Relaxed point defects in Ga2BiP (I-42d)

Each is one defect in a periodic cell, named by the atoms that it adds and removes. Nearby atoms may have rearranged, and its site needn't be the most stable one. Unless it was free, the lattice is the bulk crystal's, which may come from another functional.

Zn in place of one Ga atom (Bi32Ga63P32Zn, charge -1), relaxed in r2SCAN+rVV10:
128
Lattice="0 -11.7549 -11.5771 -11.7549 0 -11.5771 11.7549 0 -11.5771" pbc="T T T"
Ga -1.427 -10.541 -30.43
P -5.884 -11.753 -28.924
P -0.004 -11.746 -28.938
P -0.004 -5.877 -28.929
Ga -4.685 -10.261 -27.511
Ga 1.186 -10.262 -27.51
Ga -1.188 -7.363 -27.502
Bi 2.936 -11.753 -26.064
Bi -8.828 -11.753 -26.024
P -0.003 -8.818 -26.038
P 5.872 -8.816 -26.037
P -0.009 -2.941 -26.035
Ga -7.358 -9.961 -24.612
Ga -1.49 -9.999 -24.605
Ga 4.388 -10 -24.604
Ga -4.393 -7.63 -24.602
Ga 1.478 -7.632 -24.602
Ga -1.492 -4.121 -24.6
Bi -5.901 -11.747 -23.164
Bi 0 -5.873 -23.159
Bi -11.702 -11.703 -23.073
P -2.942 -8.817 -23.137
P 2.934 -8.815 -23.139
P 8.822 -8.82 -23.142
P -2.943 -2.941 -23.135
P 2.921 -2.927 -23.139
Zn -9.838 -10.301 -21.712
Ga -4.135 -10.302 -21.71
Ga 1.751 -10.302 -21.71
Ga 7.637 -10.299 -21.709
Ga -7.64 -7.325 -21.728
Ga -1.757 -7.33 -21.707
Ga 4.12 -7.326 -21.709
Ga -4.121 -4.419 -21.703
Ga 1.749 -4.411 -21.698
Ga -1.751 -1.433 -21.736
Bi -11.696 -8.869 -20.361
Bi -5.898 -8.825 -20.27
Bi -0.002 -8.818 -20.268
Bi 5.874 -8.814 -20.273
P -8.828 -5.883 -20.251
P 8.816 -5.878 -20.254
Bi -0.012 -2.928 -20.266
P -2.943 -11.754 -20.248
P -2.942 -5.88 -20.243
P 2.934 -5.876 -20.245
P -2.938 0 -20.247
P 2.946 -0.009 -20.225
Ga -10.359 -7.075 -18.855
Ga -7.329 -10.609 -18.805
Ga -1.459 -10.572 -18.811
Ga 4.422 -10.569 -18.815
Ga -4.439 -7.066 -18.82
Ga 1.452 -7.061 -18.81
Ga 7.333 -7.056 -18.818
Ga -7.348 -4.701 -18.816
Ga -1.451 -4.697 -18.814
Ga 4.427 -4.693 -18.817
Ga -4.425 -1.175 -18.813
Ga 1.466 -1.179 -18.811
Bi -8.826 -8.812 -17.413
Bi -2.945 -8.815 -17.375
Bi 2.937 -8.817 -17.374
Bi 8.825 -8.818 -17.396
P -5.886 -5.878 -17.351
P 5.881 -5.874 -17.354
Bi -2.941 -2.938 -17.376
Bi 2.939 -2.943 -17.378
P -0.002 -5.881 -17.344
P 5.888 -0.008 -17.336
Ga -4.688 -10.278 -15.906
Ga 1.188 -10.275 -15.909
Ga -7.076 -7.372 -15.931
Ga -1.18 -7.375 -15.913
Ga 4.695 -7.354 -15.924
Ga -10.583 -4.391 -15.919
Ga -4.702 -4.391 -15.918
Ga 1.186 -4.389 -15.921
Ga 7.064 -4.39 -15.921
Ga -7.079 -1.471 -15.909
Ga -1.181 -1.474 -15.927
Ga 4.694 -1.493 -15.917
Bi -2.934 -11.753 -14.467
P 5.891 -8.808 -14.475
Bi -8.822 -5.878 -14.483
Bi -2.941 -5.879 -14.484
Bi 2.937 -5.871 -14.486
Bi 8.816 -5.879 -14.483
P -5.889 -2.936 -14.458
P -0.003 -2.935 -14.463
P 5.879 -2.941 -14.456
Bi -2.946 -0.003 -14.483
P 0.003 -8.823 -14.448
Ga -1.454 -10.035 -12.992
Ga -4.391 -7.64 -13.024
Ga 1.501 -7.633 -13.027
Ga -7.38 -4.114 -13.021
Ga -1.483 -4.121 -13.025
Ga 4.392 -4.123 -13.027
Ga 1.486 -1.754 -13.03
Ga 7.364 -1.758 -13.024
Ga -10.333 -1.73 -12.99
Ga -4.409 -1.75 -13.018
P 2.952 -8.8 -11.581
Bi -5.881 -5.876 -11.595
Bi -0.007 -5.886 -11.589
Bi 5.883 -5.87 -11.585
P -2.943 -2.937 -11.566
P 2.937 -2.937 -11.564
Bi -0.003 0 -11.59
Bi 5.875 0.001 -11.588
Ga -1.746 -7.356 -10.103
Ga -4.12 -4.428 -10.134
Ga 1.751 -4.432 -10.143
Ga -7.65 -1.453 -10.111
Ga -1.759 -1.453 -10.131
Ga 4.121 -1.454 -10.131
Bi -5.875 -2.944 -8.703
Bi -0.002 -2.943 -8.7
Bi 5.872 -2.938 -8.685
P 2.935 0 -8.67
Ga -1.459 -4.698 -7.24
Ga -4.429 -1.187 -7.24
Ga 1.443 -1.183 -7.24
Bi -2.938 -2.938 -5.804
Bi 2.932 -2.935 -5.799
P -0.004 0.001 -5.77
Ga -1.191 -1.485 -4.339
